Relaxed structures from a DFT study of these cases:
- an O vacancy with added Se near the interface of amorphous SiO2 on amorphous InGaZnO4 (model 2)
- an O vacancy near the interface of amorphous SiO2 on amorphous InGaZnO4 (model 2)

They can include metastable forms and reference structures, such as a clean host or a free molecule. Learned potentials proposed many of the starting structures, and made any amorphous part.

A periodic cell (Ga20In20O149SeSi35Zn20, charge +4), relaxed in r2SCAN:
245
Lattice="11 0 0 0 11 0 0 0 26.7144" pbc="T T T"
O 4.769 3.186 0.039
In 0.04 9.047 0.04
In 8.445 5.831 0.083
O 3.538 9.021 0.145
Zn 9.059 1.209 0.214
O 7.049 1.516 0.244
Zn 10.789 3.543 0.567
O 7.25 4.025 0.604
O 6.704 6.92 0.74
Zn 5.917 0.179 0.876
O 6.822 9.5 0.887
O 9.777 10.589 1.024
Ga 2.594 10.501 1.071
Zn 2.685 7.554 1.227
O 9.765 7.864 1.291
O 4.273 0.049 1.746
Zn 2.391 2.537 1.669
O 3.971 6.223 1.698
O 9.633 2.455 1.825
O 1.478 9.183 1.813
O 1.095 4.086 1.972
O 9.155 5.377 2.081
O 1.674 0.83 2.173
Zn 10.755 6.608 2.318
In 8.477 9.233 2.252
Zn 10.601 0.728 2.438
In 7.943 3.466 2.566
In 5.746 6.65 2.575
O 1.526 6.856 2.931
O 3.443 3.248 3.076
In 2.842 5.223 3.152
O 6.665 2.037 3.371
O 7.496 7.649 3.442
Ga 4.638 10.236 3.388
O 9.03 10.832 3.51
O 6.807 5.092 3.637
Ga 1.689 8.613 3.626
In 0.078 3.592 3.701
O 3.597 8.744 3.696
O 6.442 10.183 3.734
Ga 8.549 6.022 3.807
Zn 4.872 2.381 3.964
Zn 2.003 0.88 4.245
O 0.198 1.615 4.192
O 3.944 0.592 4.444
Ga 7.398 0.682 4.399
O 9.201 4.106 4.369
O 4.467 6.229 4.444
O 10.106 6.809 4.403
O 0.968 10.028 4.618
O 1.562 4.665 5.026
Zn 10.143 0.044 5.132
Zn 6.95 8.666 5.103
Ga 5.806 5.156 5.306
Ga 3.767 7.687 5.456
O 1.85 7.788 5.544
O 8.72 1.333 5.594
O 4.668 3.616 5.585
O 5.093 8.971 5.946
Ga 2.827 3.626 6.009
In 0.311 6.34 6.04
O 8.413 9.567 6.04
O 2.366 1.821 6.114
O 6.276 0.951 6.163
O 6.712 6.78 6.153
In 9.06 3.281 6.333
O 7.112 4.284 6.403
Ga 1.168 9.493 6.449
In 4.426 10.994 6.417
O 0.036 10.987 6.902
Zn 6.15 2.72 7.101
O 9.589 5.374 7.053
O 3.998 6.685 7.119
Zn 7.948 0.45 7.244
O 2.766 9.907 7.224
Ga 0.943 1.53 7.297
O 10.909 3.036 7.303
Ga 7.789 5.846 7.336
Zn 5.603 7.738 7.502
O 10.968 8.374 7.497
Ga 9.169 8.889 7.522
O 2.827 4.074 7.79
O 8.087 2.318 8.058
O 1.072 6.141 8.201
Ga 2.931 5.862 8.33
O 8.379 7.481 8.447
O 4.5 0.626 8.458
Zn 10.938 4.553 8.481
O 8.514 10.216 8.711
Zn 3.458 2.473 8.75
O 5.44 3.111 8.842
O 1.751 1.503 8.957
O 5.519 8.826 9
O 7.044 5.494 9.072
In 3.601 9.729 9.111
Ga 0.685 7.888 9.258
O 2.596 7.809 9.569
Ga 8.639 2.741 9.749
O 9.476 4.482 9.939
Ga 5.626 4.627 9.858
Ga 8.688 6.219 9.88
O 3.841 5.475 10.033
Zn 9.972 10.689 9.955
In 7.25 9.044 10.085
O 0.592 9.644 10.073
In 5.458 1.246 10.204
O 10.049 1.62 10.175
Ga 0.777 2.18 10.341
O 1.192 3.994 10.516
O 10.467 7.048 10.457
O 3.95 2.691 10.823
O 7.363 2.027 10.906
O 3.606 10.689 10.963
Ga 3.347 7.184 11.188
O 7.855 7.228 11.225
Ga 2.901 4.225 11.251
Zn 0.194 5.428 11.327
O 6.232 10.525 11.265
O 8.871 9.863 11.454
O 5.92 4.671 11.697
O 5.072 7.681 11.716
In 1.66 10.369 11.727
O 1.311 1.427 11.879
O 2.181 5.974 12.124
In 7.743 0.541 12.362
O 2.681 8.586 12.39
Zn 5.117 3.111 12.5
In 9.415 8.096 12.462
In 4.643 9.607 12.468
In 6.455 6.426 12.673
O 3.239 3.684 13.035
O 10.193 5.957 12.956
O 5.975 1.653 13.303
Se 8.918 4.731 13.337
Zn 1.487 7.404 13.404
O 0.116 8.821 13.52
In 1.765 2.051 13.796
O 7.913 7.496 13.934
O 1.735 10.891 13.855
O 5.233 10.314 14.247
O 8.193 10.858 14.177
O 10.848 2.595 14.293
O 5.027 6.223 14.292
In 3.155 5.127 14.52
Si 5.384 0.859 14.615
Si 0.704 9.93 14.645
O 3.877 1.506 14.949
Si 9.854 3.466 15.144
O 1.959 6.685 15.165
O 10.551 10.797 15.298
O 2.317 3.462 15.446
Si 8.977 10.512 15.524
O 8.466 2.783 15.622
Si 8.031 7.603 15.581
Si 5.064 7.056 15.728
O 3.969 8.233 15.736
O 1.471 9.131 15.796
O 6.257 1.25 15.906
O 8.803 8.954 15.927
O 6.506 7.577 16.125
Si 3.398 2.49 16.18
O 10.491 4.48 16.222
Si 2.433 7.921 16.188
O 8.802 6.378 16.279
Si 7.636 1.727 16.597
O 4.676 3.362 16.612
O 4.403 5.905 16.686
O 8.543 0.416 16.787
O 2.594 1.675 17.263
Si 9.717 5.481 17.277
Si 4.868 4.634 17.596
O 2.347 7.669 17.747
O 7.351 2.41 18.015
O 6.394 4.846 17.987
O 10.644 6.387 18.224
O 8.904 4.527 18.277
O 0.469 0.712 18.403
Si 1.78 1.659 18.658
Si 7.504 3.874 18.684
O 3.902 4.425 18.839
O 1.313 3.12 19.176
Si 2.56 7.862 19.347
O 9.792 9.667 19.375
Si 10.728 10.978 19.65
O 2.829 0.996 19.691
O 3.053 9.342 19.733
O 3.686 6.831 19.828
Si 10.865 6.541 19.851
O 1.176 7.456 20.054
Si 3.804 5.283 20.23
O 7.297 3.798 20.26
O 9.801 1.066 20.43
O 0.043 5.051 20.481
Si 2.537 10.649 20.544
Si 1.176 3.891 20.609
O 9.669 7.358 20.586
Si 9.232 8.913 20.739
O 0.936 10.533 20.651
O 2.551 4.655 21.007
O 5.163 5.188 21.033
O 7.639 8.977 21.08
Si 6.461 4.39 21.512
O 0.919 2.75 21.731
Si 9.318 0.541 21.893
O 9.777 9.933 21.944
O 7.699 0.491 21.998
O 3.185 10.844 21.989
O 7.343 5.452 22.312
O 5.548 9.868 22.343
Si 7.143 9.973 22.289
O 5.926 3.123 22.351
O 9.997 1.478 23.02
Si 4.347 10.655 23.071
Si 0.437 2.217 23.172
O 9.64 4.982 23.399
O 8.854 7.402 23.408
Si 8.29 5.875 23.53
O 4.948 1.036 23.664
Si 5.353 2.589 23.733
O 7.735 9.678 23.787
O 1.381 1.19 24.034
O 3.991 3.358 24.243
O 0.496 3.46 24.199
O 0.968 5.994 24.287
O 3.744 9.834 24.323
Si 8.847 8.677 24.403
Si 10.808 4.877 24.479
O 6.506 2.88 24.849
O 7.584 5.635 24.944
O 3.268 7.267 24.859
O 10.264 9.257 24.866
Si 3.996 8.63 25.349
Si 2.065 6.339 25.418
O 5.597 8.385 25.435
Si 1.22 1.254 25.648
Si 3.483 3.514 25.759
O 8.185 8.14 25.824
O 2.722 4.92 25.984
O 10.256 4.912 26.034
O 10.816 1.838 26.216
O 2.413 2.321 26.281
O 1.527 10.794 26.282
Si 6.389 2.963 26.453
Si 6.74 8.259 26.535
O 1.305 7.149 26.609

A periodic cell (Ga20In20O149SeSi35Zn20, charge +4), relaxed in r2SCAN:
245
Lattice="11 0 0 0 11 0 0 0 26.7144" pbc="T T T"
O 4.707 3.214 0.037
In 0.006 9.05 0.037
In 8.375 5.87 0.089
O 3.467 9.091 0.063
Zn 9 1.222 0.215
O 6.981 1.539 0.223
Zn 10.713 3.57 0.585
O 7.191 4.043 0.595
O 6.616 6.958 0.713
Zn 5.85 0.216 0.887
O 6.75 9.53 0.891
O 9.733 10.596 1.022
Ga 2.541 10.52 1.07
Zn 2.674 7.583 1.191
O 9.712 7.859 1.271
Zn 2.327 2.542 1.699
O 3.916 6.24 1.708
O 4.218 0.046 1.773
O 9.566 2.446 1.825
O 1.465 9.177 1.815
O 1.026 4.078 2.002
O 9.091 5.38 2.074
O 1.615 0.833 2.19
In 8.42 9.228 2.231
Zn 10.699 6.609 2.322
Zn 10.539 0.721 2.457
In 7.876 3.459 2.556
In 5.694 6.655 2.574
O 1.466 6.844 2.946
O 3.411 3.26 3.075
In 2.788 5.229 3.163
O 6.602 2.031 3.389
O 7.445 7.645 3.418
Ga 4.589 10.233 3.414
O 8.981 10.821 3.496
O 6.749 5.082 3.628
Ga 1.68 8.59 3.622
In 0.031 3.561 3.739
O 3.584 8.72 3.714
Ga 8.49 6.012 3.799
O 6.392 10.181 3.773
Zn 4.802 2.364 3.999
O 0.122 1.572 4.206
Zn 1.933 0.837 4.283
Ga 7.335 0.683 4.423
O 9.135 4.074 4.356
O 10.05 6.786 4.396
O 3.884 0.575 4.484
O 4.42 6.2 4.461
O 0.942 9.984 4.634
O 1.515 4.632 5.057
Zn 6.923 8.653 5.103
Zn 10.05 10.93 5.159
Ga 5.753 5.114 5.302
Ga 3.752 7.654 5.494
O 8.658 1.277 5.626
O 4.602 3.587 5.625
O 1.847 7.745 5.554
In 0.289 6.326 6.015
O 5.068 8.944 5.987
O 8.454 9.511 5.982
Ga 2.764 3.588 6.062
O 6.698 6.764 6.099
O 6.211 0.956 6.218
O 2.294 1.78 6.165
In 8.978 3.233 6.313
O 7.054 4.255 6.405
Ga 1.157 9.44 6.46
In 4.376 10.976 6.465
O 10.982 10.906 6.918
O 9.583 5.326 6.992
Zn 6.079 2.726 7.207
O 3.988 6.631 7.166
Zn 7.868 0.459 7.29
Ga 0.851 1.469 7.331
O 10.836 2.979 7.263
Ga 7.809 5.854 7.259
O 2.742 9.839 7.266
Zn 5.615 7.673 7.507
O 10.973 8.284 7.469
Ga 9.191 8.881 7.498
O 2.788 4.022 7.85
O 8.013 2.329 8.101
O 1.062 6.053 8.253
Zn 10.863 4.506 8.4
Ga 2.947 5.807 8.416
O 8.431 7.446 8.387
O 4.449 0.568 8.52
O 8.497 10.201 8.674
Zn 3.339 2.399 8.804
O 1.614 1.419 9.003
O 5.395 3.078 8.986
O 7.054 5.511 8.963
O 5.541 8.751 9.015
In 3.624 9.609 9.13
Ga 0.691 7.761 9.247
O 2.615 7.664 9.646
Ga 8.57 2.73 9.797
Ga 8.643 6.206 9.846
O 9.477 4.468 9.937
Ga 5.706 4.661 9.857
Zn 9.995 10.694 9.902
O 0.535 9.504 10.037
O 3.92 5.383 10.113
In 7.237 9.085 10.104
O 9.99 1.623 10.157
In 5.295 1.219 10.339
Ga 0.763 2.057 10.482
O 10.493 6.948 10.495
O 3.612 2.391 10.794
O 1.249 3.793 10.919
O 7.282 2.077 11.023
O 3.57 10.509 11.005
O 7.909 7.287 11.173
Zn 0.069 5.217 11.275
Ga 3.427 7.042 11.284
O 6.192 10.531 11.324
Ga 3.085 4.044 11.428
O 8.888 9.877 11.387
O 6.494 4.769 11.54
In 1.647 10.086 11.706
O 5.129 7.663 11.798
O 0.894 1.016 11.974
O 2.422 5.768 12.334
In 9.569 8.115 12.316
In 7.766 0.483 12.379
O 2.698 8.376 12.47
Zn 6.033 3.229 12.567
In 4.594 9.559 12.61
In 6.608 6.509 12.713
O 4.265 3.935 12.864
O 10.413 5.989 13.028
Se 9.052 4.835 13.404
Zn 1.436 7.082 13.479
O 0.276 8.73 13.481
O 6.328 1.682 13.57
In 1.204 1.58 13.918
O 8.15 7.639 13.856
O 2.129 10.637 13.855
O 8.605 10.882 14.066
In 3.515 5.098 14.308
O 5.45 10.338 14.253
O 10.52 2.495 14.487
O 5.387 6.292 14.458
Si 1.018 9.716 14.604
O 2.299 3.174 14.686
Si 5.614 0.838 14.799
O 0 10.851 15.133
O 4.168 1.47 15.208
O 2.238 6.468 15.215
Si 9.681 3.543 15.288
Si 9.391 10.608 15.402
Si 8.277 7.827 15.491
O 8.244 2.956 15.736
Si 5.429 7.211 15.835
O 4.133 8.177 15.803
O 1.571 8.87 15.826
O 9.259 9.05 15.827
Si 3.268 2.612 15.869
O 6.76 8.08 15.985
O 6.493 1.023 16.151
O 4.152 3.981 16.193
O 8.851 6.518 16.228
Si 2.631 7.726 16.222
O 10.352 4.464 16.421
O 9.024 0.558 16.631
Si 7.863 1.664 16.702
O 2.39 2.102 17.084
O 5.282 6.169 17.054
Si 9.54 5.565 17.347
Si 4.811 4.715 17.539
O 2.555 7.479 17.785
O 6.021 3.831 18.043
O 7.888 2.169 18.224
O 8.434 4.8 18.217
O 0.437 0.851 18.32
O 10.512 6.377 18.321
Si 1.733 1.83 18.54
O 3.664 4.8 18.64
Si 7.464 3.632 18.757
O 1.262 3.217 19.216
O 2.863 1.082 19.431
Si 2.606 7.913 19.358
O 9.818 9.773 19.353
Si 10.738 0.106 19.592
O 3.051 9.443 19.573
Si 10.868 6.625 19.9
O 1.154 7.589 19.96
O 3.667 6.979 20.113
Si 3.807 5.381 20.167
O 9.822 1.175 20.41
O 7.408 3.671 20.353
Si 2.582 10.779 20.369
O 0.129 5.171 20.586
O 0.986 10.689 20.553
Si 1.224 3.968 20.658
O 5.282 5.122 20.686
O 9.705 7.469 20.65
Si 9.27 9.026 20.727
O 2.658 4.64 21.01
O 7.673 9.083 21.049
Si 6.454 4.363 21.465
O 0.962 2.825 21.773
O 3.259 10.981 21.807
Si 9.331 0.642 21.866
O 9.818 10.046 21.923
O 7.711 0.58 21.977
O 5.765 3.197 22.333
O 7.252 5.455 22.316
O 5.564 9.937 22.297
Si 7.156 10.06 22.261
O 9.986 1.575 23.006
Si 4.324 10.705 22.977
Si 0.433 2.285 23.19
O 9.566 5.01 23.417
O 8.753 7.426 23.405
Si 8.206 5.894 23.531
O 4.891 1.064 23.653
Si 5.258 2.626 23.725
O 7.742 9.752 23.758
O 1.351 1.239 24.053
O 0.461 3.517 24.229
O 3.666 9.826 24.166
O 3.891 3.367 24.254
O 0.894 6.044 24.289
Si 8.792 8.703 24.399
Si 10.742 4.921 24.495
O 6.424 2.922 24.829
O 3.22 7.293 24.83
O 10.23 9.232 24.86
O 7.506 5.664 24.951
Si 3.929 8.685 25.271
Si 2.014 6.375 25.402
O 5.536 8.466 25.396
Si 1.156 1.289 25.665
Si 3.409 3.542 25.775
O 8.109 8.198 25.817
O 2.661 4.957 25.982
O 10.191 4.951 26.05
O 10.744 1.872 26.212
O 2.341 2.354 26.314
O 1.453 10.827 26.294
Si 6.324 2.991 26.437
Si 6.658 8.305 26.517
O 1.271 7.185 26.602

A periodic cell (Ga20In20O149SeSi35Zn20, charge +2), relaxed in r2SCAN:
245
Lattice="11 0 0 0 11 0 0 0 26.7144" pbc="T T T"
O 4.77 3.182 0.048
In 0.016 9.042 0.003
In 8.474 5.875 0.102
O 3.527 9.051 0.09
Zn 9.057 1.193 0.235
O 7.049 1.524 0.228
Zn 10.788 3.538 0.585
O 7.25 4.04 0.605
O 6.69 6.935 0.717
Zn 5.918 0.19 0.874
O 6.816 9.509 0.865
O 9.771 10.557 0.958
Ga 2.572 10.506 1.059
Zn 2.7 7.571 1.203
O 9.747 7.808 1.229
O 4.263 0.052 1.715
Zn 2.398 2.545 1.716
O 3.986 6.252 1.7
O 9.634 2.455 1.83
O 1.479 9.17 1.793
O 1.095 4.103 1.979
O 1.663 0.837 2.129
O 9.149 5.372 2.092
In 8.514 9.252 2.203
Zn 10.768 6.61 2.3
Zn 10.624 0.717 2.4
In 7.96 3.493 2.568
In 5.758 6.682 2.573
O 1.518 6.854 2.963
O 3.477 3.295 3.077
In 2.852 5.253 3.149
O 6.673 2.052 3.327
O 7.507 7.678 3.422
Ga 4.628 10.263 3.366
O 8.998 10.822 3.498
Ga 1.698 8.62 3.605
In 0.085 3.592 3.708
O 6.817 5.124 3.653
O 3.605 8.762 3.686
O 6.42 10.206 3.715
Ga 8.558 6.053 3.808
Zn 4.898 2.408 3.957
Zn 1.999 0.854 4.183
O 0.236 1.652 4.241
Ga 7.435 0.69 4.335
O 3.938 0.629 4.4
O 9.22 4.153 4.385
O 10.1 6.862 4.406
O 4.485 6.272 4.453
O 0.986 10.035 4.594
O 1.582 4.676 5.034
Zn 10.152 0.132 5.088
Zn 6.944 8.716 5.072
Ga 5.825 5.214 5.32
Ga 3.78 7.731 5.457
O 8.69 1.406 5.556
O 4.706 3.657 5.581
O 1.869 7.817 5.551
Ga 2.861 3.641 5.994
In 0.336 6.366 5.999
O 5.085 9.028 5.951
O 6.232 0.999 6.141
O 8.355 9.624 6.066
O 2.462 1.828 6.161
O 6.737 6.842 6.169
In 9.055 3.31 6.336
In 4.377 0.069 6.386
O 7.123 4.352 6.44
Ga 1.157 9.519 6.425
O 0.033 0.008 6.89
Zn 6.141 2.76 7.047
O 9.593 5.427 7.075
O 4.039 6.735 7.126
Zn 7.915 0.48 7.169
Ga 0.966 1.544 7.242
O 2.754 9.937 7.218
O 10.926 3.055 7.286
Ga 7.798 5.905 7.369
Zn 5.625 7.823 7.5
O 10.954 8.401 7.484
Ga 9.172 8.958 7.512
O 2.886 4.102 7.775
O 8.08 2.33 8.05
O 1.125 6.173 8.111
Ga 2.972 5.886 8.313
Zn 10.968 4.611 8.407
O 4.515 0.652 8.457
O 8.345 7.591 8.476
Zn 3.479 2.488 8.709
O 8.504 10.294 8.696
O 5.504 3.169 8.821
O 1.785 1.475 8.907
O 5.494 8.855 9.045
O 7.051 5.614 9.133
In 3.575 9.769 9.1
Ga 0.674 7.867 9.235
O 2.585 7.821 9.592
Ga 8.634 2.754 9.724
O 9.41 4.503 9.915
Ga 5.65 4.668 9.868
Ga 8.688 6.366 9.924
Zn 9.997 10.765 9.876
O 3.88 5.513 10.026
In 5.534 1.323 10.125
O 10.082 1.683 10.108
In 7.252 9.145 10.063
O 0.54 9.632 10.075
Ga 0.819 2.22 10.242
O 1.265 4.034 10.346
O 10.496 6.91 10.329
O 4.017 2.734 10.775
O 7.384 2.08 10.94
O 3.527 10.708 10.951
Zn 10.856 5.139 11.147
Ga 2.909 4.25 11.219
Ga 3.348 7.225 11.212
O 7.913 7.403 11.343
O 6.192 10.598 11.282
O 8.843 10.082 11.413
O 5.986 4.692 11.722
In 1.587 10.418 11.715
O 1.281 1.501 11.817
O 5.06 7.73 11.776
O 2.421 5.956 12.254
In 7.681 0.61 12.434
O 2.597 8.62 12.4
In 4.572 9.665 12.435
Zn 5.129 3.109 12.482
In 6.453 6.457 12.68
In 9.108 8.6 12.827
O 3.243 3.599 12.978
O 6.024 1.699 13.394
Se 10.894 5.237 13.437
Zn 1.365 7.447 13.396
O 0.051 8.911 13.592
In 1.578 2.195 13.738
O 1.605 0.022 13.819
O 9.325 4.517 14.044
O 7.984 7.246 14.033
O 8.347 10.405 14.062
O 5.213 10.346 14.208
In 3.09 5.198 14.304
O 5.067 6.167 14.344
O 10.682 2.275 14.472
Si 5.305 0.878 14.637
Si 0.721 10.005 14.689
O 3.815 1.528 14.913
Si 9.749 3.349 15.173
O 2.062 6.789 15.154
O 2.288 3.559 15.364
O 10.545 10.678 15.515
O 8.323 2.685 15.624
Si 8.985 10.303 15.581
Si 8.097 7.364 15.688
O 1.685 9.26 15.718
Si 5.113 6.971 15.792
O 4.118 8.234 15.812
O 6.149 1.17 15.969
O 8.866 8.741 15.987
Si 3.323 2.553 16.1
O 6.577 7.419 16.213
Si 2.547 7.995 16.167
O 10.45 4.154 16.415
O 8.853 6.167 16.413
Si 7.558 1.629 16.607
O 4.632 3.346 16.581
O 8.38 0.248 16.715
O 4.433 5.901 16.801
O 2.494 1.758 17.184
Si 9.762 5.249 17.401
Si 4.886 4.57 17.602
O 2.34 7.771 17.726
O 6.434 4.695 17.957
O 7.38 2.259 18.071
O 10.715 6.211 18.275
O 0.446 0.729 18.382
O 8.914 4.412 18.478
Si 1.757 1.68 18.611
Si 7.492 3.732 18.737
O 3.972 4.33 18.885
O 1.312 3.121 19.202
Si 2.578 7.855 19.326
O 9.812 9.666 19.353
O 2.844 0.967 19.577
Si 10.744 10.979 19.636
O 3.686 6.778 19.747
O 3.1 9.31 19.777
Si 10.902 6.495 19.883
O 1.201 7.438 20.044
Si 3.834 5.254 20.225
O 7.192 3.664 20.296
O 9.825 1.066 20.424
Si 2.572 10.662 20.501
Si 1.208 3.87 20.649
O 0.082 5.04 20.59
O 9.695 7.35 20.557
O 0.97 10.535 20.614
Si 9.255 8.904 20.717
O 2.591 4.632 21.022
O 7.66 8.98 21.045
O 5.182 5.229 21.058
Si 6.418 4.335 21.545
O 0.968 2.705 21.744
Si 9.34 0.533 21.884
O 9.806 9.927 21.913
O 3.231 10.932 21.931
O 7.721 0.489 21.963
O 7.354 5.335 22.349
O 5.563 9.886 22.297
Si 7.16 9.972 22.261
O 5.809 3.086 22.357
O 10.014 1.467 23.012
Si 4.353 10.648 23.043
Si 0.456 2.201 23.187
O 9.662 4.984 23.406
O 8.789 7.377 23.359
Si 8.286 5.837 23.558
O 4.95 0.991 23.723
O 7.762 9.682 23.746
Si 5.312 2.559 23.768
O 1.39 1.177 24.046
O 0.509 3.455 24.192
O 3.707 9.76 24.216
O 3.946 3.316 24.266
O 0.995 5.975 24.281
Si 8.849 8.644 24.367
Si 10.823 4.872 24.489
O 6.482 2.892 24.847
O 10.288 9.167 24.8
O 3.294 7.229 24.859
O 7.611 5.614 24.978
Si 3.99 8.623 25.317
Si 2.077 6.324 25.426
O 5.596 8.414 25.398
Si 1.212 1.247 25.664
Si 3.469 3.494 25.791
O 8.169 8.158 25.791
O 2.721 4.905 26.005
O 10.281 4.911 26.041
O 10.806 1.844 26.203
O 2.405 2.305 26.299
O 1.511 10.776 26.258
Si 6.395 2.977 26.46
Si 6.73 8.273 26.512
O 1.315 7.143 26.599

A periodic cell (Ga20In20O149SeSi35Zn20, charge +2), relaxed in r2SCAN:
245
Lattice="11 0 0 0 11 0 0 0 26.7144" pbc="T T T"
O 4.784 3.188 0.019
In 0.024 9.043 0.009
In 8.488 5.886 0.119
O 3.531 9.055 0.102
Zn 9.072 1.184 0.226
O 7.056 1.525 0.229
Zn 10.79 3.537 0.574
O 7.26 4.04 0.602
O 6.706 6.949 0.721
Zn 5.923 0.208 0.91
O 6.807 9.517 0.891
O 9.776 10.551 0.968
Ga 2.573 10.513 1.058
Zn 2.701 7.568 1.205
O 9.748 7.794 1.227
O 4.262 0.05 1.736
Zn 2.409 2.543 1.69
O 3.981 6.245 1.7
O 9.639 2.448 1.826
O 1.477 9.172 1.793
O 1.098 4.094 1.974
O 1.664 0.842 2.128
O 9.152 5.357 2.1
In 8.513 9.236 2.208
Zn 10.759 6.599 2.318
Zn 10.622 0.707 2.405
In 7.948 3.465 2.564
In 5.755 6.669 2.567
O 3.496 3.289 3.048
O 1.514 6.844 2.963
In 2.847 5.237 3.153
O 6.664 2.024 3.345
O 7.501 7.657 3.428
Ga 4.612 10.248 3.384
O 8.989 10.797 3.512
O 6.8 5.098 3.636
Ga 1.688 8.607 3.605
In 0.074 3.573 3.69
O 3.589 8.747 3.702
O 6.402 10.182 3.74
Ga 8.544 6.024 3.811
Zn 4.88 2.387 3.97
Zn 1.988 0.839 4.191
O 0.229 1.634 4.244
O 3.92 0.612 4.424
Ga 7.422 0.659 4.358
O 9.206 4.113 4.375
O 10.085 6.832 4.414
O 4.462 6.245 4.452
O 0.982 10.012 4.608
O 1.564 4.647 5.046
Zn 10.155 0.106 5.096
Zn 6.927 8.688 5.08
Ga 5.798 5.165 5.3
Ga 3.759 7.698 5.468
O 8.683 1.351 5.581
O 4.666 3.631 5.596
O 1.847 7.781 5.567
Ga 2.828 3.615 6.034
In 0.316 6.331 6.014
O 5.067 8.99 5.966
O 6.705 6.785 6.145
O 8.33 9.582 6.097
O 6.225 0.957 6.171
O 2.454 1.796 6.222
In 9.058 3.259 6.325
In 4.359 0.037 6.41
O 7.115 4.286 6.392
Ga 1.149 9.488 6.442
O 0.028 10.975 6.905
O 9.595 5.365 7.048
Zn 6.147 2.719 7.071
O 4.003 6.699 7.14
Zn 7.913 0.431 7.206
O 2.741 9.894 7.249
Ga 0.953 1.503 7.3
O 10.914 3.01 7.301
Ga 7.79 5.841 7.313
Zn 5.616 7.764 7.493
O 10.95 8.368 7.506
Ga 9.159 8.9 7.53
O 2.816 4.087 7.815
O 8.092 2.305 8.061
O 1.075 6.144 8.208
Ga 2.936 5.875 8.346
Zn 10.954 4.549 8.428
O 8.36 7.474 8.428
O 4.486 0.595 8.48
Zn 3.445 2.451 8.728
O 8.501 10.214 8.739
O 5.44 3.107 8.819
O 1.734 1.492 8.983
O 5.505 8.776 9.05
O 7.053 5.467 9.062
In 3.598 9.702 9.122
Ga 0.681 7.863 9.261
O 2.596 7.776 9.622
Ga 8.642 2.73 9.738
Ga 5.626 4.613 9.849
O 9.491 4.485 9.92
Ga 8.669 6.229 9.85
O 3.847 5.466 10.046
Zn 9.972 10.681 9.957
In 7.241 9.049 10.11
O 0.577 9.615 10.093
In 5.487 1.251 10.164
O 10.039 1.614 10.203
Ga 0.775 2.158 10.369
O 10.454 7.024 10.444
O 1.186 3.979 10.579
O 3.958 2.665 10.79
O 7.361 2.038 10.907
O 3.592 10.649 10.984
Ga 3.402 7.165 11.235
O 7.855 7.219 11.217
Ga 2.913 4.197 11.251
Zn 10.969 5.274 11.283
O 6.226 10.542 11.281
O 8.869 9.86 11.476
O 5.9 4.665 11.695
In 1.654 10.33 11.747
O 5.113 7.674 11.796
O 1.259 1.377 11.911
O 2.376 5.919 12.277
In 7.753 0.551 12.362
In 9.441 8.074 12.438
O 2.677 8.553 12.419
Zn 5.13 3.072 12.468
In 4.643 9.608 12.5
In 6.522 6.382 12.714
O 3.244 3.561 13.007
O 10.248 6.011 12.956
O 6.03 1.684 13.339
Se 8.929 4.713 13.273
Zn 1.423 7.368 13.388
O 0.135 8.864 13.502
In 1.771 2.047 13.808
O 7.935 7.568 13.93
O 1.802 10.888 13.892
O 8.221 10.938 14.199
In 3.145 5.169 14.327
O 5.068 6.172 14.335
O 5.247 10.353 14.264
O 10.88 2.603 14.361
Si 5.416 0.893 14.639
Si 0.737 9.94 14.649
O 3.918 1.56 14.967
Si 9.847 3.518 15.113
O 1.953 6.67 15.158
O 10.592 10.823 15.296
O 2.367 3.559 15.416
Si 9.016 10.561 15.527
O 8.468 2.829 15.63
Si 8.039 7.666 15.569
Si 5.079 7.071 15.729
O 3.96 8.23 15.669
O 1.456 9.113 15.813
O 6.282 1.263 15.945
O 8.825 9.006 15.936
O 6.505 7.665 16.088
Si 3.435 2.591 16.153
O 10.473 4.545 16.192
Si 2.438 7.902 16.159
O 8.775 6.442 16.311
Si 7.67 1.764 16.605
O 4.725 3.435 16.607
O 8.596 0.466 16.798
O 4.47 6.009 16.79
O 2.617 1.777 17.234
Si 9.716 5.527 17.263
Si 4.906 4.69 17.614
O 2.393 7.676 17.729
O 7.394 2.437 18.035
O 6.429 4.873 18.036
O 10.668 6.421 18.204
O 8.936 4.566 18.29
O 0.507 0.756 18.369
Si 1.813 1.711 18.627
Si 7.544 3.898 18.707
O 3.929 4.442 18.848
O 1.336 3.155 19.178
Si 2.597 7.88 19.324
O 9.83 9.705 19.336
Si 10.764 0.017 19.612
O 2.869 1.023 19.639
O 3.088 9.366 19.703
Si 10.894 6.575 19.827
O 3.713 6.854 19.84
O 1.206 7.489 20.03
Si 3.832 5.302 20.234
O 7.346 3.816 20.287
O 9.838 1.107 20.391
O 0.073 5.09 20.469
Si 2.576 10.682 20.502
Si 1.199 3.925 20.61
O 9.7 7.398 20.556
O 0.975 10.57 20.609
Si 9.264 8.953 20.701
O 2.575 4.682 21.013
O 5.193 5.199 21.034
O 7.67 9.018 21.032
Si 6.48 4.39 21.531
O 0.937 2.779 21.723
O 7.722 0.526 21.932
Si 9.341 0.58 21.851
O 9.811 9.977 21.896
O 3.229 10.889 21.942
O 5.92 3.11 22.335
O 5.579 9.895 22.297
Si 7.175 10.008 22.25
O 7.335 5.435 22.368
O 10.005 1.514 22.984
Si 4.373 10.664 23.041
Si 0.448 2.243 23.164
O 9.656 5.02 23.406
O 8.814 7.427 23.378
Si 8.294 5.895 23.572
O 4.974 1.03 23.665
Si 5.366 2.589 23.733
O 7.78 9.735 23.738
O 1.382 1.206 24.014
O 3.999 3.351 24.23
O 0.505 3.482 24.187
O 0.993 6 24.273
O 3.745 9.815 24.252
Si 8.859 8.7 24.378
Si 10.821 4.898 24.486
O 6.521 2.896 24.837
O 3.29 7.269 24.838
O 10.299 9.223 24.811
O 7.624 5.664 24.993
Si 3.999 8.646 25.325
Si 2.087 6.345 25.407
O 5.602 8.418 25.409
Si 1.223 1.261 25.637
Si 3.493 3.511 25.751
O 8.176 8.22 25.801
O 2.747 4.925 25.965
O 10.287 4.924 26.041
O 10.816 1.848 26.192
O 1.53 10.796 26.244
O 2.419 2.326 26.259
Si 6.41 2.978 26.448
Si 6.737 8.292 26.523
O 1.325 7.15 26.591
